Relaxed structures: amorphous Si50K28P16B6 oxide

A learned potential made each cell by melting and quenching, and DFT then relaxed it at 0 K.

A cell of the glass, with its volume free (B2K10O61P6Si19), relaxed in r2SCAN+rVV10:
98
Lattice="11.491 0 0 0 11.491 0 0 0 11.491" pbc="T T T"
K 5.836 3.79 0.033
K 10.445 6.794 0.033
O 9.109 1.73 0.125
Si 7.638 0.995 0.36
O 8.02 10.868 0.394
O 6.895 6.343 0.491
O 0.082 0.966 0.747
O 2.394 2.356 0.699
O 2.457 11.259 0.711
O 8.09 8.348 0.949
Si 2.194 3.989 0.979
Si 2.484 9.607 1.038
O 1.617 8.121 1.121
Si 1.628 1.05 1.252
O 3.516 4.731 1.349
Si 7.849 9.831 1.589
O 3.934 9.269 1.692
O 7.224 1.279 1.912
B 6.711 6.579 1.85
O 0.967 3.921 2.087
O 9.879 4.758 2.348
O 5.635 7.306 2.283
O 6.428 9.827 2.375
O 0.402 6.423 2.536
O 1.522 9.898 2.482
Si 0.844 8.018 2.583
O 10.802 8.664 2.606
Si 5.169 8.829 2.575
Si 11.441 4.912 2.815
O 7.501 5.996 2.784
O 8.92 10.061 2.791
O 1.544 0.959 2.915
B 10.251 9.851 2.997
O 7.631 3.47 3.148
Si 8.499 4.791 3.221
Si 6.848 2.001 3.314
Si 1.069 11.042 3.539
K 4.772 4.672 3.56
O 5.332 2.213 3.656
O 10.953 10.832 3.664
O 1.599 8.003 4.071
O 4.816 8.954 4.172
O 0.001 4.513 4.405
O 7.627 1.194 4.531
O 8.967 5.148 4.753
O 1.784 10.59 4.936
K 7.372 9.982 5.121
O 4.47 6.645 5.174
Si 1.84 8.997 5.327
Si 10.319 4.676 5.518
P 4.652 8.086 5.514
K 3.801 1.362 5.712
K 2.136 5.626 5.8
O 3.251 8.659 6.042
Si 7.267 1.349 6.133
O 10.083 3.344 6.38
O 0.64 8.653 6.367
O 7.404 2.987 6.545
O 10.9 5.824 6.515
O 5.732 8.445 6.464
O 6.095 0.437 6.615
O 8.734 1.054 6.964
O 3.616 3.709 7.025
Si 8.883 2.657 7.239
K 5.967 5.328 7.237
O 0.402 0.905 7.772
Si 0.316 8.716 7.935
Si 10.587 5.956 8.104
O 9.042 5.53 8.302
O 2.718 5.694 8.314
O 10.98 10.071 8.306
P 3.225 4.263 8.388
O 10.918 7.505 8.465
O 1.753 8.804 8.707
O 8.988 3.112 8.786
O 3.62 10.551 8.812
P 0.043 11.451 8.813
O 1.957 3.318 8.873
K 6.362 10.428 8.93
O 11.489 5.052 9.041
O 7.034 4.593 9.418
O 4.252 4.072 9.479
P 8.505 4.505 9.467
P 2.479 9.944 9.503
O 1.302 11.005 9.735
Si 0.812 3.925 9.845
O 10.502 0.354 9.889
K 4.091 1.482 9.936
O 8.244 7.485 10.096
O 11.348 2.743 10.363
O 9.245 4.683 10.73
O 6.541 1.315 10.785
K 3.703 6.579 10.763
O 2.778 9.29 10.846
O 6.011 8.475 10.927
Si 10.585 1.532 11.072
O 1.468 4.652 11.14
P 7.264 7.71 11.167

A cell of the glass, with its volume free (B3K11O63P6Si19), relaxed in r2SCAN+rVV10:
102
Lattice="11.973 0 0 0 11.973 0 0 0 11.973" pbc="T T T"
O 8.805 2.115 0.13
O 2.689 2.547 0.108
P 2.587 4.142 0.094
O 6.693 6.164 0.072
Si 4.539 11.065 0.07
O 4.144 0.655 0.187
O 10.48 0.662 0.189
O 2.11 7.672 0.197
K 6.258 3.17 0.349
O 3.921 4.767 0.287
Si 0.505 7.591 0.297
O 4.706 7.882 0.296
O 11.317 3.825 0.466
Si 3.33 8.614 0.729
B 9.48 1.2 0.941
O 7.126 8.632 0.963
O 11.95 6.301 1.067
Si 6.088 7.324 1.069
O 11.878 8.854 1.09
Si 7.063 10.223 1.232
P 3.35 1.581 1.265
O 5.49 10.668 1.342
O 1.741 4.403 1.452
Si 0.14 4.756 1.488
O 2.259 0.787 1.858
O 4.332 2.364 2.056
O 9.107 0.878 2.2
O 3.217 8.891 2.291
O 10.492 10.575 2.266
O 5.817 6.807 2.513
Si 11.517 9.381 2.601
O 7.867 10.614 2.567
O 11.551 4.507 2.966
K 3.769 5.341 3.013
Si 9.277 11.421 3.004
O 0.914 9.835 3.317
O 10.778 8.23 3.473
Si 2.364 9.101 3.689
O 2.008 7.507 3.994
K 5.621 8.95 4.094
Si 11.519 4.85 4.543
O 9.504 11.619 4.522
O 10.379 6.005 4.819
O 3.197 9.835 4.779
O 0.995 5.363 5.042
Si 10.685 7.625 4.98
K 7.743 4.945 5.072
K 0.029 0.075 5.169
O 11.159 3.472 5.306
O 7.353 7.405 5.312
Si 1.52 6.905 5.448
K 7.325 0.365 5.471
O 0.117 7.733 5.757
O 9.571 8.411 5.84
P 8.006 8.456 6.143
O 7.46 9.834 6.073
O 2.565 6.861 6.595
P 10.522 3.024 6.724
O 9.065 3.311 6.659
O 11.07 1.696 7.054
O 0.555 10.488 7.19
K 3.023 9.397 7.273
K 2.15 4.436 7.635
O 11.252 4.114 7.707
O 7.974 8.008 7.674
O 7.053 5.472 7.756
O 8.177 0.728 7.857
O 10.112 10.621 7.917
O 6.593 2.897 8.261
O 4.541 4.609 8.303
P 11.62 10.258 8.326
O 9.558 6.055 8.367
Si 8.036 6.578 8.412
O 11.39 8.624 8.519
Si 6.055 4.42 8.574
Si 8.984 11.519 8.647
O 0.17 6.303 8.688
Si 10.863 5.248 8.788
Si 7.649 1.894 8.922
P 0.431 7.714 9.287
O 1.836 8.117 9.261
O 7.797 10.59 9.335
O 8.87 2.604 9.67
O 11.97 10.732 9.689
O 9.677 0.249 9.918
K 3.708 6.384 10.032
O 7.597 6.846 9.962
O 6.848 0.978 10.075
O 6.456 4.756 10.175
O 10.841 4.832 10.339
O 11.223 2.488 10.521
Si 6.926 11.377 10.468
B 6.926 5.923 10.733
O 5.396 10.862 10.666
Si 9.804 1.659 10.776
O 11.824 7.665 10.76
O 1.763 4.536 10.885
B 11.205 3.735 11.074
K 0.977 0.411 11.428
K 10.089 9.989 11.43
O 7.653 11.063 11.916
O 3.261 10.077 11.953

A cell of the glass, with its volume free (B2K10O61P6Si19), relaxed in r2SCAN+rVV10:
98
Lattice="11.3285 0 0 0 11.3285 0 0 0 11.3285" pbc="T T T"
O 8.461 1.981 0.044
Si 6.85 1.653 0.158
O 6.077 3.118 0.158
O 2.937 9.922 0.293
O 2.248 7.359 0.498
B 9.563 2.442 0.676
O 10.318 9.714 0.88
O 2.659 4.805 0.997
O 6.322 0.574 1.145
O 2.906 2.449 1.444
K 1.238 0.491 1.459
Si 2.597 6.281 1.644
B 3.206 3.683 1.654
O 7.177 8.708 1.725
O 9.611 2.511 2.025
O 10.67 7.212 2.049
Si 10.53 8.847 2.156
O 4.065 6.672 2.255
K 4.669 9.608 2.276
O 4.217 4.086 2.682
O 6.568 5.663 2.692
O 10.903 4.594 2.821
K 4.596 1.34 2.938
O 1.584 6.278 2.9
Si 4.936 5.496 2.959
O 0.43 9.421 3.048
Si 11.302 6.147 3.088
P 7.717 8.904 3.066
Si 10.214 3.235 3.341
O 9.23 8.907 3.274
O 7.237 10.313 3.637
O 2.645 10.843 3.626
O 11.108 2.049 4.057
O 7.099 7.931 4.134
Si 6.741 6.332 4.194
Si 1.395 10.074 4.159
O 9.24 0.286 4.333
O 8.97 3.503 4.334
O 5.163 5.984 4.559
O 10.892 6.536 4.616
O 6.927 1.043 4.798
P 7.844 11.145 4.853
Si 10.633 0.847 5.023
O 1.838 8.805 5.113
O 0.418 11.029 5.126
O 7.845 5.726 5.178
O 4.499 1.981 5.381
Si 8.127 4.157 5.522
O 6.701 3.447 5.673
O 0.501 4.222 5.663
Si 5.98 1.994 5.817
K 3.135 4.169 5.767
Si 0.218 5.723 5.9
O 7.908 10.383 6.098
O 1.609 6.599 6.215
K 3.079 0.225 6.549
O 10.208 1.3 6.547
P 1.833 8.108 6.488
O 8.906 4.078 6.922
O 3.315 8.169 6.928
O 10.581 6.086 7.201
K 9.362 8.535 7.193
O 6.296 1.4 7.3
O 0.849 8.69 7.432
P 9.882 1.004 8.045
Si 9.607 5.048 7.985
O 2.835 2.242 8.109
O 8.639 1.867 8.379
O 2.72 4.816 8.358
Si 3.996 8.661 8.364
O 4.34 10.176 8.386
O 9.764 10.913 8.412
Si 7.003 1.946 8.618
O 5.208 7.57 8.632
O 8.464 5.916 8.741
O 11.058 1.667 8.836
O 6.508 3.47 8.932
P 2.779 3.46 8.96
O 10.505 4.228 9.058
O 2.827 8.253 9.489
K 0.953 6.341 9.588
Si 11.252 3.002 9.786
O 6.633 1.064 9.915
O 1.505 3.295 9.947
O 9.702 7.763 9.852
K 0.26 9.631 9.92
O 4.008 3.376 9.975
Si 5.69 7.101 10.108
Si 5.541 3.924 10.186
P 8.683 6.699 10.159
K 3.964 0.579 10.271
O 7.272 7.468 10.262
O 5.511 5.513 10.359
K 8.063 10.015 10.9
Si 3.209 8.481 11.067
O 8.885 5.716 11.229
O 4.79 7.961 11.173
O 10.713 2.695 11.269

A cell of the glass, with its volume free (B2K12O62P6Si19), relaxed in r2SCAN+rVV10:
101
Lattice="11.4935 0 0 0 11.4935 0 0 0 11.4935" pbc="T T T"
O 6.881 1.434 0.158
O 0.659 5.813 0.41
O 4.892 3.028 0.542
P 5.449 1.668 0.593
O 11.069 11.479 0.649
O 5.601 8.168 0.835
Si 10.012 1.143 1.03
K 2.777 4.39 1.195
Si 4.925 6.743 1.425
O 8.989 7.916 1.366
O 10.829 2.467 1.613
K 1.394 8.044 1.582
K 9.859 5.34 1.734
K 6.904 10.132 1.904
O 6.128 5.79 2.007
O 5.464 1.079 2.07
O 9.115 0.601 2.298
O 3.635 6.833 2.3
Si 11.41 2.513 3.129
O 0.902 1.198 3.224
O 3.315 1.044 3.417
O 0.737 3.835 3.503
Si 6.701 5.877 3.536
Si 4.932 1.212 3.623
O 8.16 5.343 3.711
Si 9.299 0.825 3.892
O 3.09 4.233 3.904
O 6.554 7.501 3.9
K 9.287 7.981 3.919
O 10.115 2.236 4.105
P 2.027 1.065 4.316
O 5.187 2.651 4.342
O 5.573 0.053 4.49
B 1.809 3.828 4.514
O 5.572 5.197 4.542
O 10.161 11.103 4.536
O 7.872 0.905 4.639
K 3.073 7.112 4.701
O 0.19 7.622 4.66
Si 4.461 4.049 4.754
O 7.031 9.668 4.752
O 1.995 2.416 5.069
O 1.9 11.388 5.173
P 6.535 8.263 5.297
Si 7.015 11.198 5.47
K 8.14 3.621 5.623
O 1.511 4.643 5.676
O 5.135 8.352 5.815
P 0.42 8.294 5.971
Si 10.003 10.728 6.127
O 7.553 7.666 6.223
O 1.76 8.878 6.196
O 4.019 4.223 6.338
O 10.676 9.248 6.3
O 8.428 10.729 6.441
K 3.708 10.378 6.671
O 6.161 0.036 6.854
Si 2.522 4.549 6.933
O 10.736 0.314 7.074
O 0.223 7.248 7.193
O 6.682 2.52 7.594
O 2.578 6.05 7.635
K 5.476 6.337 7.616
O 7.443 4.733 8.05
Si 6.133 1.079 8.087
O 2.143 3.469 8.056
K 9.344 6.422 8.172
Si 1.412 6.992 8.299
B 7.21 3.518 8.478
Si 10.525 0.808 8.614
O 4.577 1.242 8.565
K 7.585 9.485 8.79
O 9.072 1.4 8.855
O 0.155 1.941 8.875
O 1.973 8.371 8.919
Si 1.456 2.742 9.319
O 6.905 0.503 9.388
O 0.632 6.106 9.402
O 3.273 10.706 9.378
O 5.54 8.106 9.46
O 10.797 10.974 9.531
Si 3.726 0.714 9.832
O 7.42 3.095 9.796
O 2.481 1.717 10.037
Si 2.503 9.429 10.036
Si 7.949 1.58 10.178
O 8.755 7.647 10.343
O 1.117 3.891 10.428
O 10.251 4.858 10.481
P 0.195 5.19 10.627
Si 4.88 7.864 10.842
K 7.362 5.464 10.902
O 1.351 10.085 10.938
Si 11.252 10.386 10.962
O 3.431 8.63 11.056
O 4.54 0.635 11.261
O 9.2 1.606 11.26
O 4.612 6.268 11.324
O 10.7 8.905 11.318
O 8.463 9.947 11.373
P 9.093 8.57 11.492

A cell of the glass, with its volume free (B2K10O61P6Si19), relaxed in r2SCAN+rVV10:
98
Lattice="11.59 0 0 0 11.59 0 0 0 11.59" pbc="T T T"
O 9.188 0.671 0.143
Si 3.074 2.272 0.136
O 1.188 5.951 0.401
Si 8.51 10.516 0.383
O 7.901 8.928 0.52
O 10.06 10.002 0.703
O 3.916 9.81 0.901
O 6.341 6.976 1.114
O 0.517 11.551 1.125
K 4.433 4.854 1.505
O 3.118 2.598 1.645
O 7.739 11.07 1.754
Si 0.625 5.51 1.929
Si 11.008 10.614 1.862
O 0.017 4.092 1.997
K 9.543 2.689 2.093
O 11.225 6.772 2.316
Si 4.002 9.388 2.473
O 0.164 9.374 2.589
Si 6.31 7.444 2.676
O 2.983 8.166 2.746
O 2.006 5.732 2.821
O 5.492 8.838 2.818
O 10.095 11.444 2.928
K 5.195 1.599 3.223
Si 8.431 11.427 3.192
O 7.802 7.65 3.257
Si 11.405 8 3.341
O 3.713 10.717 3.316
O 5.617 6.245 3.492
Si 2.407 7.021 3.729
O 1.442 0.175 3.806
O 7.964 1.186 3.843
K 1.776 2.858 3.869
O 8.249 10.12 4.201
O 4.385 4.063 4.305
O 10.132 8.23 4.311
Si 8.544 8.555 4.346
O 1.02 7.596 4.375
P 2.687 11.265 4.489
Si 4.763 5.525 4.718
O 3.444 6.563 4.863
O 3.497 0.804 5.119
O 2.43 10.098 5.43
K 11.276 11.087 5.571
O 8.057 8.022 5.823
O 5.481 5.803 6.157
K 8.435 1.966 6.36
O 0.303 4.646 6.38
O 0.522 2.071 6.536
K 4.521 2.676 6.564
O 6.867 3.886 6.694
B 6.436 5.09 6.931
K 11.504 7.23 6.863
K 3.881 8.16 6.945
O 9.482 9.664 7.105
P 0.351 3.398 7.184
P 8.4 8.669 7.219
O 4.973 10.284 7.642
K 2.7 11.577 7.589
B 6.244 10.286 7.746
O 7.02 9.051 7.778
O 7.101 11.401 7.926
O 10.605 3.313 8.097
O 6.776 5.855 8.083
O 8.867 7.466 8.107
O 1.552 3.573 8.28
O 1.447 8.909 8.364
O 4.39 1.445 8.851
Si 8.005 6.323 8.962
O 9.141 0.94 9.09
Si 7.714 0.217 9.349
O 9.153 5.225 9.251
Si 10.194 4.053 9.506
Si 1.547 4.281 9.745
O 2.162 5.835 9.727
P 1.766 9.201 9.767
O 3.273 9.474 9.949
O 6.674 1.365 9.982
P 5.134 1.16 10.082
O 0.004 4.56 10.117
O 1.004 10.4 10.347
O 11.471 1.145 10.387
O 7.508 6.919 10.36
O 7.873 10.621 10.415
Si 9.862 1.394 10.494
O 9.595 3 10.573
O 5.009 11.284 10.613
O 1.397 8.01 10.735
O 2.46 3.473 10.773
O 5.636 8.706 10.752
Si 4.502 9.79 11.004
O 2.385 0.896 11.146
P 2.179 6.653 11.08
Si 0.933 0.228 11.202
O 4.689 2.079 11.252
Si 6.88 7.916 11.461
O 3.532 6.888 11.577

A cell of the glass, with its volume free (B3K11O63P6Si19), relaxed in r2SCAN+rVV10:
102
Lattice="11.7336 0 0 0 11.7336 0 0 0 11.7336" pbc="T T T"
O 5.376 2.046 0.189
O 9.504 1.08 0.293
O 3.991 7.633 0.295
O 8.274 8.145 0.252
O 1.934 6.093 0.475
O 7.439 11.234 0.696
Si 9.075 11.338 0.84
K 0.245 2.555 0.944
P 3.264 6.522 0.948
O 7.712 2.942 1.038
O 4.262 5.241 1.031
O 2.446 10.391 1.27
K 11.259 6.635 1.432
Si 6.223 2.465 1.495
O 5.054 10.781 1.488
O 0.433 9.131 1.621
B 1.159 10.155 1.892
B 4.261 4.278 2.025
Si 6.48 11.338 2.006
O 5.436 3.63 2.288
Si 3.687 10.5 2.283
O 9.395 11.213 2.418
O 6.347 1.166 2.477
O 3.153 6.868 2.546
O 3.116 4.011 2.696
O 11.37 4.302 2.713
O 5.669 7.405 2.668
O 0.866 11.127 2.914
P 4.341 7.67 3.227
O 3.855 9.146 3.174
O 7.051 10.481 3.235
O 1.666 1.92 3.269
O 3.396 11.664 3.381
Si 8.668 10.273 3.595
Si 1.86 0.368 3.736
O 9.239 8.843 3.744
K 7.988 6.595 3.847
Si 2.395 3.232 3.915
P 11.573 4.713 4.131
K 0.026 8.659 4.161
O 11.531 6.169 4.455
O 1.291 4.188 4.622
O 4.148 7.288 4.715
O 7.898 4.053 4.791
O 3.434 2.757 5.044
O 8.765 11.152 5.022
K 6.906 1.626 5.088
O 10.637 3.91 5.095
O 1.599 0.243 5.316
Si 9.119 3.992 5.752
O 6.635 7.128 5.882
Si 5.213 7.705 5.952
O 4.994 9.343 6.088
O 11.024 10.347 6.121
Si 9.415 10.711 6.419
O 9.056 2.608 6.648
K 1.839 6.245 6.639
O 11.494 1.564 6.681
Si 3.501 2.833 6.697
O 1.279 8.914 6.692
Si 1.191 0.831 6.764
O 9.172 5.252 6.813
O 4.902 1.95 6.992
O 8.868 9.367 7.132
O 4.325 7.108 7.213
P 0.324 9.893 7.223
O 2.294 1.864 7.29
O 3.503 4.266 7.293
O 9.403 0.187 7.486
Si 10.075 1.672 7.472
K 6.211 4.935 7.518
Si 4.881 10.14 7.468
O 0.948 11.228 7.743
O 3.758 11.331 7.693
O 6.11 11.26 7.651
B 9.773 5.701 7.945
Si 4.969 0.694 8.01
O 9.865 7.068 8.116
Si 9.651 8.619 8.343
O 11.171 9.351 8.4
P 4.334 7.488 8.746
O 4.668 9.084 8.697
O 10.278 4.89 8.9
O 10.305 2.217 8.954
O 2.95 7.252 9.226
O 5.499 6.877 9.442
O 5.102 1.178 9.525
O 8.831 8.991 9.695
Si 10.716 3.585 9.792
O 5.697 3.816 9.923
K 2.886 4.531 9.913
O 0.447 3.598 10.317
O 7.51 1.875 10.4
Si 5.91 2.337 10.369
K 1.451 8.621 10.868
O 9.594 3.521 11.039
O 10.653 7.93 11.014
K 5.969 9.175 11.102
P 9.399 8.701 11.182
Si 8.594 2.35 11.504
K 6.653 5.824 11.51
O 9.746 10.199 11.642
